Relaxed structures from a DFT study of a neutral Al atom on Si's site in clean Si(001)-2×1

They can include metastable forms and reference structures, such as a clean host or a free molecule. Learned potentials proposed many of the starting structures, and made any amorphous part.

A slab (AlH32Si223, net moment 1 μB), relaxed in r2SCAN+rVV10 with the first 64 atoms held:
256
Lattice="15.3748 0 0 0 15.3748 0 0 0 32.5" pbc="T T F"
H 1.133 1.922 6
H 2.711 1.922 6
H 4.977 1.922 6
H 6.554 1.922 6
H 8.82 1.922 6
H 10.398 1.922 6
H 12.664 1.922 6
H 14.242 1.922 6
H 1.133 5.766 6
H 2.711 5.766 6
H 4.977 5.766 6
H 6.554 5.766 6
H 8.82 5.766 6
H 10.398 5.766 6
H 12.664 5.766 6
H 14.242 5.766 6
H 1.133 9.609 6
H 2.711 9.609 6
H 4.977 9.609 6
H 6.554 9.609 6
H 8.82 9.609 6
H 10.398 9.609 6
H 12.664 9.609 6
H 14.242 9.609 6
H 1.133 13.453 6
H 2.711 13.453 6
H 4.977 13.453 6
H 6.554 13.453 6
H 8.82 13.453 6
H 10.398 13.453 6
H 12.664 13.453 6
H 14.242 13.453 6
Si 0 1.922 6.968
Si 3.844 1.922 6.968
Si 7.687 1.922 6.968
Si 11.531 1.922 6.968
Si 0 5.766 6.968
Si 3.844 5.766 6.968
Si 7.687 5.766 6.968
Si 11.531 5.766 6.968
Si 0 9.609 6.968
Si 3.844 9.609 6.968
Si 7.687 9.609 6.968
Si 11.531 9.609 6.968
Si 0 13.453 6.968
Si 3.844 13.453 6.968
Si 7.687 13.453 6.968
Si 11.531 13.453 6.968
Si 0 0 8.327
Si 3.844 0 8.327
Si 7.687 0 8.327
Si 11.531 0 8.327
Si 0 3.844 8.327
Si 3.844 3.844 8.327
Si 7.687 3.844 8.327
Si 11.531 3.844 8.327
Si 0 7.687 8.327
Si 3.844 7.687 8.327
Si 7.687 7.687 8.327
Si 11.531 7.687 8.327
Si 0 11.531 8.327
Si 3.844 11.531 8.327
Si 7.687 11.531 8.327
Si 11.531 11.531 8.327
Si 1.922 0 9.68
Si 5.765 0 9.687
Si 9.609 0 9.681
Si 13.453 0 9.684
Si 1.922 3.844 9.681
Si 5.765 3.844 9.688
Si 9.609 3.844 9.682
Si 13.453 3.844 9.688
Si 1.922 7.687 9.681
Si 5.765 7.687 9.688
Si 9.609 7.687 9.682
Si 13.453 7.687 9.687
Si 1.922 11.531 9.681
Si 5.765 11.531 9.688
Si 9.61 11.531 9.682
Si 13.453 11.531 9.688
Si 1.923 1.921 11.036
Si 5.765 1.921 11.049
Si 9.608 1.921 11.038
Si 13.453 1.919 11.045
Si 1.923 5.765 11.037
Si 9.609 5.766 11.038
Si 13.453 5.766 11.049
Si 1.923 9.609 11.036
Si 9.609 9.609 11.038
Si 13.453 9.609 11.049
Si 1.923 13.453 11.036
Si 5.765 13.454 11.049
Si 9.609 13.454 11.038
Si 13.453 13.456 11.045
Si 5.765 5.766 11.05
Si 5.765 9.609 11.05
Si 0.006 1.918 12.398
Si 3.836 1.922 12.403
Si 7.693 1.921 12.403
Si 11.526 1.919 12.399
Si 0.008 5.765 12.401
Si 3.836 5.767 12.403
Si 7.694 5.765 12.403
Si 11.525 5.766 12.401
Si 0.008 9.609 12.401
Si 3.836 9.609 12.403
Si 7.694 9.609 12.403
Si 11.525 9.609 12.401
Si 0.006 13.456 12.398
Si 3.836 13.454 12.403
Si 7.693 13.453 12.403
Si 11.527 13.457 12.399
Si 0.019 0 13.762
Si 3.836 0 13.764
Si 7.699 0 13.763
Si 11.524 0.001 13.764
Si 0.005 3.838 13.755
Si 3.829 3.843 13.761
Si 7.693 3.842 13.762
Si 11.519 3.84 13.754
Si 0.018 7.687 13.76
Si 3.837 7.688 13.764
Si 7.701 7.687 13.763
Si 11.523 7.688 13.762
Si 0.005 11.535 13.755
Si 3.829 11.532 13.761
Si 7.693 11.532 13.762
Si 11.519 11.536 13.755
Si 5.767 0 15.103
Si 9.611 0 15.145
Si 13.463 0 15.097
Si 1.912 3.838 15.137
Si 5.759 3.848 15.1
Si 9.61 3.839 15.135
Si 13.449 3.845 15.093
Si 1.926 7.687 15.148
Si 5.77 7.687 15.1
Si 9.614 7.687 15.145
Si 13.461 7.687 15.094
Si 1.912 11.536 15.136
Si 5.759 11.527 15.1
Si 9.61 11.537 15.135
Si 13.449 11.53 15.093
Si 1.928 0 15.151
Si 5.764 1.925 16.45
Si 13.456 1.925 16.444
Si 13.453 5.765 16.445
Si 13.453 9.609 16.444
Si 5.764 13.449 16.449
Si 13.456 13.45 16.445
Si 1.927 1.924 16.519
Si 9.604 1.922 16.512
Si 1.92 5.753 16.505
Si 5.767 5.767 16.452
Si 9.611 5.755 16.502
Si 1.92 9.621 16.505
Si 5.766 9.608 16.452
Si 9.61 9.62 16.502
Si 1.927 13.45 16.519
Si 9.604 13.453 16.512
Si 7.648 1.926 17.845
Si 11.565 1.921 17.83
Si 15.343 1.927 17.841
Si 3.866 5.77 17.831
Si 7.666 5.772 17.831
Si 11.565 5.768 17.833
Si 15.34 5.768 17.838
Si 3.866 9.604 17.831
Si 7.665 9.604 17.831
Si 11.565 9.606 17.833
Si 15.34 9.608 17.838
Si 7.648 13.449 17.844
Si 15.343 13.448 17.841
Si 11.565 13.454 17.83
Si 3.882 1.928 17.854
Si 3.882 13.446 17.853
Si 3.887 -0.001 19.21
Si 7.605 0 19.2
Si 11.558 0 19.188
Si 15.296 0 19.192
Si 11.602 3.843 19.185
Si 3.938 3.858 19.21
Si 7.652 3.851 19.199
Si 15.346 3.852 19.207
Si 3.851 7.687 19.175
Si 7.629 7.688 19.176
Si 11.555 7.688 19.201
Si 15.282 7.687 19.203
Si 3.938 11.516 19.211
Si 7.652 11.524 19.198
Si 11.602 11.532 19.184
Si 15.346 11.523 19.207
Si 1.893 0 20.435
Si 9.58 -0.001 20.438
Si 9.637 3.847 20.436
Si 1.886 7.686 20.42
Si 9.575 7.688 20.433
Si 9.636 11.528 20.435
Si 1.962 3.846 20.452
Si 1.962 11.529 20.452
Si 5.745 -0.001 20.69
Si 13.42 0 20.652
Si 5.807 3.831 20.695
Si 13.471 3.834 20.654
Al 5.731 7.687 20.72
Si 13.413 7.687 20.655
Si 5.806 11.544 20.696
Si 13.47 11.542 20.654
Si 1.922 1.92 21.777
Si 9.616 1.924 21.765
Si 1.945 5.786 21.788
Si 9.594 5.766 21.775
Si 1.944 9.586 21.787
Si 9.594 9.61 21.776
Si 9.616 13.45 21.765
Si 1.922 13.455 21.778
Si 13.399 5.759 22.044
Si 13.398 9.617 22.043
Si 5.785 1.914 22.084
Si 13.442 1.915 22.058
Si 5.796 5.699 22.141
Si 5.796 9.676 22.143
Si 5.785 13.459 22.086
Si 13.441 13.461 22.058
Si 0.09 1.792 23.303
Si 7.822 1.821 23.328
Si 3.742 2.013 23.321
Si 11.426 2.026 23.31
Si 3.776 5.601 23.348
Si 11.401 5.648 23.323
Si 0.052 5.78 23.267
Si 0.05 9.599 23.266
Si 11.4 9.729 23.323
Si 3.774 9.774 23.348
Si 11.426 13.348 23.312
Si 3.741 13.359 23.324
Si 0.089 13.585 23.304
Si 7.822 13.552 23.329
Si 7.811 5.834 23.366
Si 7.811 9.541 23.367
Si 2.831 -0.001 24.054
Si 10.548 0 24.053
Si 0.969 3.795 24.066
Si 8.735 3.83 24.1
Si 3.048 7.687 24.057
Si 10.543 7.688 24.064
Si 8.738 11.544 24.101
Si 0.969 11.584 24.067
Si 0.756 7.689 24.411
Si 0.607 0.002 24.786
Si 8.332 0 24.778
Si 3.178 3.811 24.783
Si 10.962 3.825 24.798
Si 8.33 7.687 24.777
Si 10.965 11.55 24.803
Si 3.177 11.562 24.788

A slab (AlH32Si223, net moment 1 μB), relaxed in r2SCAN+rVV10 with the first 64 atoms held:
256
Lattice="15.3748 0 0 0 15.3748 0 0 0 32.5" pbc="T T F"
H 1.133 1.922 6
H 2.711 1.922 6
H 4.977 1.922 6
H 6.554 1.922 6
H 8.82 1.922 6
H 10.398 1.922 6
H 12.664 1.922 6
H 14.242 1.922 6
H 1.133 5.766 6
H 2.711 5.766 6
H 4.977 5.766 6
H 6.554 5.766 6
H 8.82 5.766 6
H 10.398 5.766 6
H 12.664 5.766 6
H 14.242 5.766 6
H 1.133 9.609 6
H 2.711 9.609 6
H 4.977 9.609 6
H 6.554 9.609 6
H 8.82 9.609 6
H 10.398 9.609 6
H 12.664 9.609 6
H 14.242 9.609 6
H 1.133 13.453 6
H 2.711 13.453 6
H 4.977 13.453 6
H 6.554 13.453 6
H 8.82 13.453 6
H 10.398 13.453 6
H 12.664 13.453 6
H 14.242 13.453 6
Si 0 1.922 6.968
Si 3.844 1.922 6.968
Si 7.687 1.922 6.968
Si 11.531 1.922 6.968
Si 0 5.766 6.968
Si 3.844 5.766 6.968
Si 7.687 5.766 6.968
Si 11.531 5.766 6.968
Si 0 9.609 6.968
Si 3.844 9.609 6.968
Si 7.687 9.609 6.968
Si 11.531 9.609 6.968
Si 0 13.453 6.968
Si 3.844 13.453 6.968
Si 7.687 13.453 6.968
Si 11.531 13.453 6.968
Si 0 0 8.327
Si 3.844 0 8.327
Si 7.687 0 8.327
Si 11.531 0 8.327
Si 0 3.844 8.327
Si 3.844 3.844 8.327
Si 7.687 3.844 8.327
Si 11.531 3.844 8.327
Si 0 7.687 8.327
Si 3.844 7.687 8.327
Si 7.687 7.687 8.327
Si 11.531 7.687 8.327
Si 0 11.531 8.327
Si 3.844 11.531 8.327
Si 7.687 11.531 8.327
Si 11.531 11.531 8.327
Si 1.922 0.004 9.681
Si 5.767 0 9.689
Si 9.609 0.001 9.681
Si 13.452 0 9.688
Si 1.922 3.844 9.68
Si 5.766 3.843 9.688
Si 9.609 3.844 9.68
Si 13.452 3.843 9.688
Si 1.922 7.688 9.679
Si 5.766 7.687 9.688
Si 9.61 7.687 9.68
Si 13.452 7.687 9.687
Si 1.922 11.531 9.681
Si 5.766 11.53 9.688
Si 9.609 11.531 9.681
Si 13.452 11.53 9.688
Si 1.922 1.925 11.039
Si 9.609 1.923 11.037
Si 1.922 5.766 11.033
Si 5.768 5.765 11.049
Si 9.609 5.766 11.035
Si 13.451 5.765 11.048
Si 1.922 9.608 11.036
Si 5.767 9.608 11.05
Si 9.609 9.608 11.037
Si 13.451 9.607 11.05
Si 1.922 13.456 11.032
Si 5.767 13.452 11.05
Si 9.609 13.453 11.036
Si 13.451 13.452 11.05
Si 5.768 1.922 11.051
Si 13.45 1.922 11.05
Si 0.004 1.923 12.401
Si 3.839 1.924 12.403
Si 7.698 1.925 12.406
Si 11.521 1.926 12.406
Si 0.007 5.764 12.396
Si 3.836 5.765 12.396
Si 7.697 5.766 12.402
Si 11.521 5.766 12.402
Si 0.007 9.605 12.4
Si 3.837 9.606 12.401
Si 7.697 9.606 12.403
Si 11.522 9.607 12.403
Si 0.009 13.454 12.397
Si 3.835 13.454 12.398
Si 7.697 13.452 12.403
Si 11.521 13.452 12.403
Si 0.008 0 13.758
Si 3.829 0 13.759
Si 7.698 0.001 13.762
Si 11.513 0.001 13.76
Si 0.008 3.847 13.758
Si 3.841 3.849 13.76
Si 7.708 3.848 13.766
Si 11.518 3.849 13.767
Si 0.006 7.681 13.759
Si 3.83 7.681 13.759
Si 7.699 7.685 13.765
Si 11.513 7.685 13.764
Si 0.018 11.531 13.751
Si 3.833 11.531 13.753
Si 7.707 11.528 13.761
Si 11.521 11.529 13.762
Si 5.762 0.007 15.094
Si 9.605 0.004 15.15
Si 13.447 0.007 15.092
Si 1.924 3.834 15.131
Si 5.776 3.86 15.099
Si 13.451 3.859 15.1
Si 1.918 7.672 15.139
Si 5.762 7.682 15.095
Si 13.447 7.683 15.094
Si 1.925 11.519 15.139
Si 5.767 11.533 15.083
Si 13.463 11.535 15.084
Si 1.917 15.366 15.142
Si 9.613 3.859 15.161
Si 9.606 7.685 15.155
Si 9.614 11.522 15.153
Si 5.765 1.935 16.437
Si 13.45 1.933 16.437
Si 5.761 9.612 16.427
Si 13.459 9.612 16.426
Si 5.765 13.453 16.432
Si 13.455 13.456 16.433
Si 1.92 1.917 16.505
Si 9.609 1.93 16.518
Si 1.919 5.745 16.504
Si 5.786 5.773 16.467
Si 9.61 5.778 16.548
Si 13.433 5.775 16.465
Si 1.921 9.592 16.506
Si 9.612 9.602 16.53
Si 1.919 13.439 16.508
Si 9.611 13.451 16.514
Si 3.878 1.916 17.827
Si 11.57 1.948 17.837
Si 15.336 1.913 17.827
Si 7.645 1.951 17.834
Si 3.877 5.735 17.826
Si 15.338 5.742 17.83
Si 3.881 9.58 17.825
Si 7.632 9.595 17.83
Si 11.591 9.6 17.831
Si 15.338 9.581 17.828
Si 3.881 13.434 17.826
Si 15.335 13.436 17.832
Si 7.647 13.459 17.831
Si 11.575 13.463 17.832
Si 7.663 5.806 17.893
Si 11.557 5.806 17.89
Si 7.64 0.02 19.172
Si 11.615 0.019 19.18
Si 3.878 3.824 19.203
Si 15.29 3.824 19.196
Si 7.62 3.86 19.222
Si 11.557 3.862 19.221
Si 3.904 7.649 19.178
Si 15.362 7.655 19.189
Si 3.869 11.502 19.177
Si 7.59 11.52 19.172
Si 11.588 11.527 19.173
Si 15.294 11.502 19.18
Si 3.912 15.362 19.171
Si 15.34 15.364 19.181
Si 7.644 7.741 19.267
Si 11.634 7.742 19.259
Si 9.627 0.107 20.393
Si 1.888 3.826 20.436
Si 1.954 7.661 20.428
Si 1.89 11.511 20.423
Si 9.583 11.647 20.366
Si 1.947 15.363 20.422
Si 9.585 3.902 20.485
Si 5.749 7.621 20.648
Si 5.728 11.494 20.649
Si 5.778 15.365 20.637
Si 5.739 3.815 20.68
Si 13.426 3.816 20.678
Si 13.526 7.635 20.662
Al 9.65 7.835 20.651
Si 13.432 11.494 20.662
Si 13.486 15.367 20.653
Si 1.915 13.437 21.748
Si 9.625 13.567 21.671
Si 1.919 1.902 21.766
Si 9.606 1.966 21.786
Si 1.925 5.746 21.772
Si 1.919 9.587 21.752
Si 9.589 5.766 21.908
Si 5.681 9.541 22.018
Si 13.504 9.548 22.049
Si 5.712 13.429 22.011
Si 13.475 13.431 22.028
Si 5.766 1.88 22.073
Si 13.448 1.893 22.081
Si 5.78 5.719 22.102
Si 13.453 5.719 22.095
Si 9.638 10.095 22.09
Si 7.772 13.344 23.16
Si 11.413 13.485 23.183
Si 11.418 1.735 23.322
Si 3.733 1.781 23.309
Si 7.796 1.936 23.322
Si 0.109 2.003 23.316
Si 0.115 5.621 23.324
Si 3.737 5.838 23.316
Si 7.666 9.333 23.285
Si 3.704 9.462 23.322
Si 0.132 9.683 23.311
Si 0.111 13.325 23.298
Si 3.716 13.539 23.3
Si 7.774 5.464 23.406
Si 11.441 5.724 23.391
Si 11.543 9.258 23.364
Si 10.817 11.349 23.979
Si 2.845 11.505 24.039
Si 0.993 15.35 24.045
Si 8.716 15.284 24.012
Si 10.515 3.727 24.115
Si 2.861 3.809 24.053
Si 1.001 7.647 24.055
Si 8.504 11.321 24.121
Si 8.64 7.46 24.2
Si 10.928 15.24 24.739
Si 0.644 3.809 24.777
Si 10.911 7.537 24.843
Si 3.219 7.647 24.784
Si 0.628 11.511 24.759
Si 3.215 15.345 24.771
Si 8.275 3.669 24.891

A slab (AlH32Si223, net moment 1 μB), relaxed in r2SCAN+rVV10 with the first 64 atoms held:
256
Lattice="15.3748 0 0 0 15.3748 0 0 0 32.5" pbc="T T F"
H 1.133 1.922 6
H 2.711 1.922 6
H 4.977 1.922 6
H 6.554 1.922 6
H 8.82 1.922 6
H 10.398 1.922 6
H 12.664 1.922 6
H 14.242 1.922 6
H 1.133 5.766 6
H 2.711 5.766 6
H 4.977 5.766 6
H 6.554 5.766 6
H 8.82 5.766 6
H 10.398 5.766 6
H 12.664 5.766 6
H 14.242 5.766 6
H 1.133 9.609 6
H 2.711 9.609 6
H 4.977 9.609 6
H 6.554 9.609 6
H 8.82 9.609 6
H 10.398 9.609 6
H 12.664 9.609 6
H 14.242 9.609 6
H 1.133 13.453 6
H 2.711 13.453 6
H 4.977 13.453 6
H 6.554 13.453 6
H 8.82 13.453 6
H 10.398 13.453 6
H 12.664 13.453 6
H 14.242 13.453 6
Si 0 1.922 6.968
Si 3.844 1.922 6.968
Si 7.687 1.922 6.968
Si 11.531 1.922 6.968
Si 0 5.766 6.968
Si 3.844 5.766 6.968
Si 7.687 5.766 6.968
Si 11.531 5.766 6.968
Si 0 9.609 6.968
Si 3.844 9.609 6.968
Si 7.687 9.609 6.968
Si 11.531 9.609 6.968
Si 0 13.453 6.968
Si 3.844 13.453 6.968
Si 7.687 13.453 6.968
Si 11.531 13.453 6.968
Si 0 0 8.327
Si 3.844 0 8.327
Si 7.687 0 8.327
Si 11.531 0 8.327
Si 0 3.844 8.327
Si 3.844 3.844 8.327
Si 7.687 3.844 8.327
Si 11.531 3.844 8.327
Si 0 7.687 8.327
Si 3.844 7.687 8.327
Si 7.687 7.687 8.327
Si 11.531 7.687 8.327
Si 0 11.531 8.327
Si 3.844 11.531 8.327
Si 7.687 11.531 8.327
Si 11.531 11.531 8.327
Si 5.767 0 9.688
Si 9.609 -0.001 9.681
Si 13.452 0 9.689
Si 1.922 3.843 9.681
Si 5.766 3.845 9.688
Si 9.61 3.844 9.681
Si 13.453 3.845 9.688
Si 1.922 7.687 9.68
Si 5.766 7.688 9.687
Si 9.609 7.687 9.68
Si 13.452 7.688 9.687
Si 1.922 11.531 9.68
Si 5.766 11.532 9.688
Si 9.61 11.531 9.68
Si 13.452 11.532 9.688
Si 1.921 15.371 9.681
Si 1.922 1.918 11.033
Si 5.767 1.923 11.05
Si 9.609 1.921 11.036
Si 13.451 1.923 11.05
Si 1.922 5.767 11.036
Si 5.767 5.767 11.049
Si 9.609 5.766 11.036
Si 13.451 5.767 11.05
Si 1.922 9.609 11.033
Si 5.768 9.61 11.048
Si 9.609 9.609 11.035
Si 13.451 9.61 11.048
Si 1.921 13.45 11.039
Si 5.769 13.453 11.05
Si 9.609 13.452 11.037
Si 13.45 13.453 11.05
Si 0.008 1.921 12.398
Si 3.835 1.92 12.398
Si 7.697 1.922 12.403
Si 11.521 1.922 12.403
Si 0.007 5.769 12.401
Si 3.837 5.77 12.4
Si 7.696 5.767 12.403
Si 11.522 5.769 12.403
Si 0.007 9.61 12.396
Si 3.837 9.611 12.396
Si 7.697 9.608 12.402
Si 11.521 9.609 12.402
Si 7.698 13.449 12.405
Si 0.004 13.451 12.403
Si 3.84 13.452 12.401
Si 11.521 13.45 12.405
Si 0.014 0 13.759
Si 3.837 -0.001 13.759
Si 7.706 -0.001 13.761
Si 11.52 -0.001 13.762
Si 0.01 3.843 13.754
Si 3.826 3.844 13.752
Si 7.698 3.845 13.762
Si 11.512 3.846 13.761
Si 0.013 7.693 13.758
Si 3.838 7.694 13.759
Si 7.706 7.689 13.763
Si 11.52 7.69 13.765
Si 0.002 11.527 13.76
Si 3.836 11.529 13.758
Si 7.701 11.526 13.767
Si 11.511 11.527 13.765
Si 1.926 0.009 15.141
Si 5.756 3.839 15.085
Si 13.45 3.842 15.085
Si 1.918 3.857 15.139
Si 1.926 7.703 15.138
Si 5.772 7.691 15.094
Si 13.457 7.693 15.095
Si 1.92 11.543 15.13
Si 5.768 11.516 15.1
Si 13.442 11.516 15.099
Si 5.773 15.366 15.093
Si 9.613 15.37 15.15
Si 13.456 15.368 15.094
Si 9.604 3.852 15.153
Si 9.613 7.689 15.154
Si 9.606 11.516 15.16
Si 5.763 1.917 16.433
Si 13.452 1.921 16.434
Si 5.76 5.761 16.427
Si 13.456 5.764 16.428
Si 5.771 13.441 16.44
Si 13.453 13.441 16.438
Si 1.924 1.936 16.507
Si 9.607 1.923 16.514
Si 1.921 5.784 16.505
Si 9.607 5.773 16.529
Si 1.925 9.632 16.501
Si 5.786 9.599 16.463
Si 9.61 9.597 16.546
Si 13.433 9.602 16.466
Si 9.61 13.445 16.518
Si 1.924 13.46 16.504
Si 3.882 1.938 17.831
Si 7.644 1.909 17.832
Si 11.57 1.913 17.833
Si 15.337 1.941 17.825
Si 3.879 5.793 17.826
Si 7.628 5.773 17.832
Si 11.585 5.78 17.832
Si 15.337 5.796 17.826
Si 3.88 9.634 17.827
Si 15.343 9.642 17.824
Si 7.652 13.424 17.842
Si 11.573 13.426 17.836
Si 3.882 13.463 17.826
Si 15.341 13.462 17.827
Si 7.662 9.567 17.887
Si 11.556 9.569 17.891
Si 3.876 0.011 19.181
Si 15.304 0.015 19.173
Si 7.63 3.844 19.172
Si 3.923 3.873 19.178
Si 11.627 3.853 19.173
Si 15.35 3.873 19.176
Si 3.855 7.721 19.184
Si 15.316 7.73 19.176
Si 7.668 11.506 19.224
Si 11.603 11.514 19.221
Si 3.929 11.551 19.193
Si 15.343 11.553 19.201
Si 7.604 15.354 19.183
Si 11.575 15.355 19.179
Si 7.585 7.633 19.258
Si 11.572 7.636 19.268
Si 1.894 0.013 20.423
Si 9.634 3.714 20.366
Si 1.953 3.864 20.424
Si 1.89 7.715 20.427
Si 1.957 11.55 20.435
Si 9.589 15.261 20.403
Si 9.643 11.46 20.488
Si 13.439 0.014 20.642
Si 13.492 3.881 20.647
Si 13.47 7.758 20.644
Si 5.73 0.009 20.652
Si 5.784 3.879 20.659
Al 9.566 7.525 20.652
Si 5.69 7.741 20.655
Si 5.794 11.56 20.675
Si 13.484 11.565 20.679
Si 9.594 1.8 21.686
Si 1.926 1.939 21.75
Si 1.924 5.789 21.751
Si 1.92 9.63 21.77
Si 9.613 13.395 21.794
Si 1.924 13.473 21.767
Si 9.629 9.592 21.923
Si 5.742 1.946 22.028
Si 13.502 1.95 22.017
Si 5.709 5.827 22.04
Si 13.541 5.837 22.008
Si 9.574 5.265 22.086
Si 5.76 9.657 22.088
Si 13.443 9.662 22.098
Si 5.769 13.483 22.078
Si 13.453 13.498 22.075
Si 7.8 1.896 23.187
Si 11.445 2.048 23.172
Si 0.126 1.838 23.302
Si 3.732 2.053 23.297
Si 3.712 5.694 23.311
Si 0.139 5.915 23.321
Si 11.546 6.042 23.254
Si 7.67 6.114 23.35
Si 0.11 9.54 23.315
Si 3.728 9.756 23.323
Si 3.735 13.374 23.315
Si 11.422 13.453 23.321
Si 0.111 13.596 23.312
Si 7.795 13.645 23.324
Si 7.766 9.656 23.388
Si 11.461 9.942 23.422
Si 2.851 0.027 24.044
Si 10.51 0.107 24.017
Si 0.997 3.872 24.039
Si 8.399 4.029 23.977
Si 2.845 7.731 24.055
Si 10.524 7.942 24.065
Si 0.988 11.569 24.054
Si 8.693 11.655 24.112
Si 10.716 4.07 24.152
Si 8.292 0.138 24.741
Si 0.631 0.031 24.773
Si 3.215 3.867 24.758
Si 0.627 7.73 24.782
Si 8.301 7.837 24.832
Si 3.205 11.568 24.778
Si 10.931 11.727 24.901
